Relaxed structures from a DFT study of the reaction Cl* + H* → HCl(g) (recombinative desorption) at the two atoms of one dimer (Si-Cl and Si-H) on otherwise clean Si(001)-2×1, strained by +3.0% in its plane

They can include metastable forms and reference structures, such as a clean host or a free molecule. Learned potentials proposed many of the starting structures, and made any amorphous part.

A slab (ClH33Si112), relaxed in r2SCAN+rVV10 with the first 64 atoms held:
146
Lattice="15.836 0 0 0 15.836 0 0 0 22.5" pbc="T T F"
H 1.98 0.826 6
H 5.939 0.826 6
H 9.898 0.826 6
H 13.857 0.826 6
H 1.98 3.134 6
H 5.939 3.134 6
H 9.898 3.134 6
H 13.857 3.134 6
H 1.98 4.785 6
H 5.939 4.785 6
H 9.898 4.785 6
H 13.857 4.785 6
H 1.98 7.093 6
H 5.939 7.093 6
H 9.898 7.093 6
H 13.857 7.093 6
H 1.98 8.743 6
H 5.939 8.743 6
H 9.898 8.743 6
H 13.857 8.743 6
H 1.98 11.052 6
H 5.939 11.052 6
H 9.898 11.052 6
H 13.857 11.052 6
H 1.98 12.703 6
H 5.939 12.703 6
H 9.898 12.703 6
H 13.857 12.703 6
H 1.98 15.011 6
H 5.939 15.011 6
H 9.898 15.011 6
H 13.857 15.011 6
Si 1.98 1.98 6.943
Si 5.939 1.98 6.943
Si 9.898 1.98 6.943
Si 13.857 1.98 6.943
Si 1.98 5.939 6.943
Si 5.939 5.939 6.943
Si 9.898 5.939 6.943
Si 13.857 5.939 6.943
Si 1.98 9.898 6.943
Si 5.939 9.898 6.943
Si 9.898 9.898 6.943
Si 13.857 9.898 6.943
Si 1.98 13.857 6.943
Si 5.939 13.857 6.943
Si 9.898 13.857 6.943
Si 13.857 13.857 6.943
Si 0 1.98 8.273
Si 3.959 1.98 8.273
Si 7.918 1.98 8.273
Si 11.877 1.98 8.273
Si 0 5.939 8.273
Si 3.959 5.939 8.273
Si 7.918 5.939 8.273
Si 11.877 5.939 8.273
Si 0 9.898 8.273
Si 3.959 9.898 8.273
Si 7.918 9.898 8.273
Si 11.877 9.898 8.273
Si 0 13.857 8.273
Si 3.959 13.857 8.273
Si 7.918 13.857 8.273
Si 11.877 13.857 8.273
Si 4.019 0 9.596
Si 7.905 0 9.602
Si 11.936 0 9.597
Si 15.822 0 9.604
Si 3.975 3.959 9.602
Si 7.864 3.962 9.604
Si 11.889 3.959 9.605
Si 15.779 3.957 9.595
Si 4.016 7.918 9.595
Si 7.894 7.918 9.595
Si 11.934 7.918 9.594
Si 15.823 7.918 9.602
Si 3.975 11.877 9.602
Si 7.864 11.874 9.604
Si 11.889 11.877 9.605
Si 15.778 11.879 9.594
Si 2.014 -0.001 10.822
Si 9.931 0 10.822
Si 1.948 3.957 10.821
Si 9.87 3.97 10.84
Si 2.012 7.919 10.823
Si 9.921 7.917 10.806
Si 1.946 11.878 10.82
Si 9.871 11.865 10.841
Si 5.964 0 11.033
Si 13.882 0 11.037
Si 5.913 3.961 11.037
Si 13.833 3.953 11.028
Si 5.957 7.918 11.031
Si 13.881 7.919 11.029
Si 5.913 11.874 11.037
Si 13.833 11.883 11.028
Si 1.98 1.979 12.106
Si 9.898 1.977 12.113
Si 1.979 5.938 12.104
Si 9.876 5.957 12.105
Si 1.98 9.899 12.107
Si 9.877 9.878 12.106
Si 1.979 13.855 12.105
Si 9.899 13.858 12.112
Si 5.934 1.978 12.42
Si 13.855 1.98 12.425
Si 5.94 5.942 12.421
Si 13.866 5.933 12.407
Si 5.94 9.895 12.421
Si 13.867 9.904 12.408
Si 5.934 13.857 12.42
Si 13.855 13.857 12.425
Si 3.829 1.878 13.624
Si 11.748 1.874 13.632
Si 0.128 2.078 13.622
Si 8.039 2.075 13.625
Si 0.13 5.836 13.619
Si 8.05 5.903 13.614
Si 3.831 6.038 13.618
Si 11.757 5.985 13.594
Si 3.832 9.801 13.62
Si 8.051 9.934 13.614
Si 11.757 9.851 13.595
Si 0.129 10.003 13.623
Si 0.128 13.756 13.624
Si 8.039 13.764 13.622
Si 3.829 13.955 13.624
Si 11.747 13.963 13.632
Si 8.926 0.002 14.336
Si 10.838 3.941 14.323
Si 2.95 3.959 14.327
Si 1.005 7.921 14.324
Si 2.949 11.877 14.334
Si 10.84 11.896 14.324
Si 1.011 15.834 14.328
Si 8.637 7.918 14.754
Si 11.061 7.918 14.798
Si 8.624 3.985 14.93
Si 8.627 11.853 14.924
Si 3.233 -0.002 14.983
Si 11.15 0.001 14.989
Si 0.728 3.958 14.975
Si 3.225 7.919 14.966
Si 0.723 11.88 14.986
H 11.559 7.917 16.203
Cl 7.949 7.92 16.716

A slab (ClH33Si112), relaxed in r2SCAN+rVV10 with the first 64 atoms held:
146
Lattice="15.836 0 0 0 15.836 0 0 0 25" pbc="T T F"
H 1.98 0.826 6
H 5.939 0.826 6
H 9.898 0.826 6
H 13.857 0.826 6
H 1.98 3.134 6
H 5.939 3.134 6
H 9.898 3.134 6
H 13.857 3.134 6
H 1.98 4.785 6
H 5.939 4.785 6
H 9.898 4.785 6
H 13.857 4.785 6
H 1.98 7.093 6
H 5.939 7.093 6
H 9.898 7.093 6
H 13.857 7.093 6
H 1.98 8.743 6
H 5.939 8.743 6
H 9.898 8.743 6
H 13.857 8.743 6
H 1.98 11.052 6
H 5.939 11.052 6
H 9.898 11.052 6
H 13.857 11.052 6
H 1.98 12.703 6
H 5.939 12.703 6
H 9.898 12.703 6
H 13.857 12.703 6
H 1.98 15.011 6
H 5.939 15.011 6
H 9.898 15.011 6
H 13.857 15.011 6
Si 1.98 1.98 6.942
Si 5.939 1.98 6.942
Si 9.898 1.98 6.942
Si 13.857 1.98 6.942
Si 1.98 5.939 6.942
Si 5.939 5.939 6.942
Si 9.898 5.939 6.942
Si 13.857 5.939 6.942
Si 1.98 9.898 6.942
Si 5.939 9.898 6.942
Si 9.898 9.898 6.942
Si 13.857 9.898 6.942
Si 1.98 13.857 6.942
Si 5.939 13.857 6.942
Si 9.898 13.857 6.942
Si 13.857 13.857 6.942
Si 0 1.98 8.273
Si 3.959 1.98 8.273
Si 7.918 1.98 8.273
Si 11.877 1.98 8.273
Si 0 5.939 8.273
Si 3.959 5.939 8.273
Si 7.918 5.939 8.273
Si 11.877 5.939 8.273
Si 0 9.898 8.273
Si 3.959 9.898 8.273
Si 7.918 9.898 8.273
Si 11.877 9.898 8.273
Si 0 13.857 8.273
Si 3.959 13.857 8.273
Si 7.918 13.857 8.273
Si 11.877 13.857 8.273
Si 4.019 0 9.595
Si 7.904 0 9.602
Si 11.937 0 9.598
Si 15.823 0 9.604
Si 3.973 3.958 9.602
Si 7.863 3.962 9.604
Si 11.89 3.959 9.605
Si 15.779 3.957 9.595
Si 4.015 7.918 9.594
Si 7.894 7.918 9.596
Si 11.936 7.918 9.594
Si 15.825 7.918 9.602
Si 3.973 11.878 9.602
Si 7.863 11.874 9.604
Si 11.89 11.877 9.605
Si 15.779 11.879 9.594
Si 2.015 0 10.822
Si 9.931 0 10.822
Si 1.946 3.957 10.822
Si 9.871 3.97 10.839
Si 2.013 7.918 10.824
Si 9.922 7.918 10.806
Si 1.946 11.879 10.821
Si 9.871 11.866 10.839
Si 5.963 0 11.033
Si 13.883 0 11.038
Si 5.911 3.961 11.037
Si 13.834 3.954 11.029
Si 5.955 7.919 11.031
Si 13.883 7.919 11.03
Si 5.91 11.876 11.036
Si 13.834 11.882 11.028
Si 1.979 1.979 12.107
Si 9.898 1.978 12.113
Si 1.979 5.937 12.106
Si 9.877 5.957 12.104
Si 1.979 9.899 12.107
Si 9.877 9.88 12.105
Si 1.979 13.857 12.106
Si 9.898 13.858 12.112
Si 5.931 1.978 12.42
Si 13.857 1.98 12.425
Si 5.935 5.942 12.419
Si 13.869 5.933 12.409
Si 5.935 9.895 12.419
Si 13.869 9.904 12.409
Si 5.931 13.858 12.42
Si 13.858 13.856 12.426
Si 3.827 1.878 13.629
Si 11.749 1.876 13.631
Si 0.13 2.078 13.627
Si 8.037 2.071 13.623
Si 0.132 5.833 13.624
Si 8.048 5.901 13.609
Si 3.829 6.037 13.622
Si 11.757 5.987 13.594
Si 3.829 9.8 13.624
Si 11.757 9.85 13.594
Si 8.047 9.934 13.61
Si 0.132 10.003 13.626
Si 0.131 13.757 13.627
Si 8.037 13.765 13.622
Si 3.826 13.959 13.628
Si 11.749 13.96 13.63
Si 1.011 -0.001 14.337
Si 8.925 0 14.34
Si 10.84 3.943 14.324
Si 2.95 3.957 14.336
Si 1.003 7.918 14.33
Si 2.949 11.879 14.337
Si 10.84 11.894 14.325
Si 8.629 7.918 14.75
Si 11.054 7.919 14.797
Si 8.624 3.984 14.922
Si 8.624 11.852 14.921
Si 3.235 0 14.995
Si 11.15 0 14.987
Si 0.725 3.956 14.989
Si 3.223 7.918 14.972
Si 0.723 11.88 14.991
H 11.549 7.919 16.203
Cl 7.915 7.917 16.702

A slab (H32Si112), relaxed in r2SCAN+rVV10 with the first 64 atoms held:
144
Lattice="15.836 0 0 0 15.836 0 0 0 25" pbc="T T F"
H 1.98 0.826 6
H 5.939 0.826 6
H 9.898 0.826 6
H 13.857 0.826 6
H 1.98 3.134 6
H 5.939 3.134 6
H 9.898 3.134 6
H 13.857 3.134 6
H 1.98 4.785 6
H 5.939 4.785 6
H 9.898 4.785 6
H 13.857 4.785 6
H 1.98 7.093 6
H 5.939 7.093 6
H 9.898 7.093 6
H 13.857 7.093 6
H 1.98 8.743 6
H 5.939 8.743 6
H 9.898 8.743 6
H 13.857 8.743 6
H 1.98 11.052 6
H 5.939 11.052 6
H 9.898 11.052 6
H 13.857 11.052 6
H 1.98 12.703 6
H 5.939 12.703 6
H 9.898 12.703 6
H 13.857 12.703 6
H 1.98 15.011 6
H 5.939 15.011 6
H 9.898 15.011 6
H 13.857 15.011 6
Si 1.98 1.98 6.942
Si 5.939 1.98 6.942
Si 9.898 1.98 6.942
Si 13.857 1.98 6.942
Si 1.98 5.939 6.942
Si 5.939 5.939 6.942
Si 9.898 5.939 6.942
Si 13.857 5.939 6.942
Si 1.98 9.898 6.942
Si 5.939 9.898 6.942
Si 9.898 9.898 6.942
Si 13.857 9.898 6.942
Si 1.98 13.857 6.942
Si 5.939 13.857 6.942
Si 9.898 13.857 6.942
Si 13.857 13.857 6.942
Si 0 1.98 8.273
Si 3.959 1.98 8.273
Si 7.918 1.98 8.273
Si 11.877 1.98 8.273
Si 0 5.939 8.273
Si 3.959 5.939 8.273
Si 7.918 5.939 8.273
Si 11.877 5.939 8.273
Si 0 9.898 8.273
Si 3.959 9.898 8.273
Si 7.918 9.898 8.273
Si 11.877 9.898 8.273
Si 0 13.857 8.273
Si 3.959 13.857 8.273
Si 7.918 13.857 8.273
Si 11.877 13.857 8.273
Si 4.019 0 9.594
Si 7.906 0 9.602
Si 11.937 0 9.597
Si 15.823 0 9.603
Si 3.974 3.957 9.6
Si 7.867 3.959 9.604
Si 11.89 3.957 9.603
Si 15.779 3.956 9.593
Si 4.018 7.918 9.596
Si 7.901 7.918 9.601
Si 11.922 7.918 9.603
Si 15.821 7.918 9.601
Si 3.974 11.878 9.6
Si 7.866 11.877 9.603
Si 11.89 11.879 9.603
Si 15.779 11.879 9.593
Si 2.015 -0.001 10.821
Si 9.932 0 10.823
Si 1.947 3.956 10.819
Si 9.873 3.95 10.841
Si 2.012 7.918 10.821
Si 9.915 7.919 10.839
Si 1.947 11.879 10.819
Si 9.872 11.888 10.84
Si 5.963 0 11.028
Si 13.884 0 11.035
Si 13.834 3.948 11.025
Si 5.911 3.954 11.032
Si 5.962 7.918 11.033
Si 13.877 7.918 11.029
Si 5.911 11.881 11.032
Si 13.835 11.888 11.024
Si 1.98 1.978 12.107
Si 9.904 1.97 12.115
Si 1.978 5.936 12.102
Si 9.877 5.941 12.121
Si 1.979 9.899 12.103
Si 9.877 9.898 12.121
Si 1.98 13.857 12.106
Si 9.903 13.868 12.115
Si 5.934 1.973 12.416
Si 13.855 1.977 12.424
Si 5.927 5.933 12.414
Si 13.878 5.927 12.4
Si 5.928 9.903 12.414
Si 13.877 9.908 12.4
Si 5.935 13.863 12.417
Si 13.855 13.859 12.423
Si 3.831 1.877 13.624
Si 11.755 1.853 13.638
Si 0.128 2.078 13.624
Si 8.039 2.052 13.617
Si 0.134 5.832 13.622
Si 8.024 5.836 13.618
Si 11.774 5.944 13.587
Si 3.826 6.036 13.619
Si 3.827 9.801 13.62
Si 11.774 9.89 13.589
Si 0.133 10.001 13.622
Si 8.025 10.003 13.62
Si 0.128 13.762 13.622
Si 8.039 13.781 13.62
Si 3.83 13.959 13.625
Si 11.754 13.979 13.637
Si 1.014 0.001 14.331
Si 10.847 3.904 14.313
Si 2.947 3.955 14.329
Si 1.007 7.917 14.324
Si 2.953 11.882 14.334
Si 10.843 11.928 14.313
Si 8.945 15.834 14.323
Si 8.728 7.919 14.438
Si 11.019 7.917 14.633
Si 3.238 0 14.991
Si 8.625 3.942 14.955
Si 0.724 3.954 14.989
Si 3.23 7.918 14.978
Si 0.727 11.883 14.977
Si 8.623 11.893 14.964
Si 11.173 15.834 15.042

A slab (H32Si112), relaxed in r2SCAN+rVV10 with the first 64 atoms held:
144
Lattice="15.836 0 0 0 15.836 0 0 0 25" pbc="T T F"
H 1.98 0.826 6
H 5.939 0.826 6
H 9.898 0.826 6
H 13.857 0.826 6
H 1.98 3.134 6
H 5.939 3.134 6
H 9.898 3.134 6
H 13.857 3.134 6
H 1.98 4.785 6
H 5.939 4.785 6
H 9.898 4.785 6
H 13.857 4.785 6
H 1.98 7.093 6
H 5.939 7.093 6
H 9.898 7.093 6
H 13.857 7.093 6
H 1.98 8.743 6
H 5.939 8.743 6
H 9.898 8.743 6
H 13.857 8.743 6
H 1.98 11.052 6
H 5.939 11.052 6
H 9.898 11.052 6
H 13.857 11.052 6
H 1.98 12.703 6
H 5.939 12.703 6
H 9.898 12.703 6
H 13.857 12.703 6
H 1.98 15.011 6
H 5.939 15.011 6
H 9.898 15.011 6
H 13.857 15.011 6
Si 1.98 1.98 6.942
Si 5.939 1.98 6.942
Si 9.898 1.98 6.942
Si 13.857 1.98 6.942
Si 1.98 5.939 6.942
Si 5.939 5.939 6.942
Si 9.898 5.939 6.942
Si 13.857 5.939 6.942
Si 1.98 9.898 6.942
Si 5.939 9.898 6.942
Si 9.898 9.898 6.942
Si 13.857 9.898 6.942
Si 1.98 13.857 6.942
Si 5.939 13.857 6.942
Si 9.898 13.857 6.942
Si 13.857 13.857 6.942
Si 0 1.98 8.273
Si 3.959 1.98 8.273
Si 7.918 1.98 8.273
Si 11.877 1.98 8.273
Si 0 5.939 8.273
Si 3.959 5.939 8.273
Si 7.918 5.939 8.273
Si 11.877 5.939 8.273
Si 0 9.898 8.273
Si 3.959 9.898 8.273
Si 7.918 9.898 8.273
Si 11.877 9.898 8.273
Si 0 13.857 8.273
Si 3.959 13.857 8.273
Si 7.918 13.857 8.273
Si 11.877 13.857 8.273
Si 3.972 0 9.602
Si 7.857 0 9.597
Si 11.89 0 9.603
Si 15.775 0 9.597
Si 4.02 3.959 9.597
Si 7.905 3.959 9.603
Si 11.938 3.959 9.598
Si 15.823 3.959 9.602
Si 3.972 7.918 9.602
Si 7.857 7.918 9.597
Si 11.89 7.918 9.602
Si 15.775 7.918 9.597
Si 4.02 11.877 9.597
Si 7.905 11.877 9.603
Si 11.938 11.877 9.597
Si 15.823 11.877 9.602
Si 1.945 0 10.821
Si 9.863 0 10.822
Si 2.014 3.959 10.822
Si 9.932 3.958 10.822
Si 1.945 7.918 10.822
Si 9.863 7.918 10.821
Si 2.014 11.877 10.822
Si 9.932 11.878 10.822
Si 5.911 0 11.035
Si 13.829 0 11.035
Si 5.966 3.959 11.035
Si 13.884 3.959 11.035
Si 5.911 7.918 11.035
Si 13.829 7.918 11.035
Si 5.966 11.877 11.035
Si 13.884 11.877 11.035
Si 1.979 1.979 12.106
Si 9.897 1.979 12.107
Si 1.98 5.939 12.107
Si 9.898 5.939 12.107
Si 1.98 9.898 12.106
Si 9.898 9.897 12.106
Si 1.98 13.857 12.107
Si 9.897 13.857 12.108
Si 5.938 1.979 12.422
Si 13.857 1.979 12.422
Si 5.938 5.939 12.422
Si 13.857 5.939 12.422
Si 5.938 9.898 12.422
Si 13.857 9.898 12.422
Si 5.938 13.856 12.422
Si 13.857 13.857 12.422
Si 0.129 1.88 13.624
Si 8.045 1.883 13.623
Si 3.83 2.077 13.623
Si 11.749 2.077 13.623
Si 3.83 5.841 13.624
Si 11.749 5.841 13.624
Si 0.129 6.036 13.624
Si 8.046 6.036 13.624
Si 0.129 9.8 13.623
Si 8.046 9.799 13.623
Si 3.83 9.997 13.624
Si 11.749 9.995 13.623
Si 3.83 13.759 13.625
Si 11.75 13.759 13.624
Si 0.129 13.955 13.625
Si 8.045 13.953 13.624
Si 2.949 0 14.335
Si 10.87 0 14.337
Si 1.009 3.958 14.334
Si 8.926 3.959 14.336
Si 2.95 7.919 14.334
Si 10.868 7.918 14.336
Si 1.01 11.878 14.335
Si 8.926 11.877 14.336
Si 0.724 0 14.982
Si 8.645 0 14.973
Si 3.233 3.959 14.978
Si 11.152 3.959 14.977
Si 0.726 7.918 14.977
Si 8.642 7.918 14.979
Si 3.235 11.877 14.981
Si 11.152 11.877 14.977
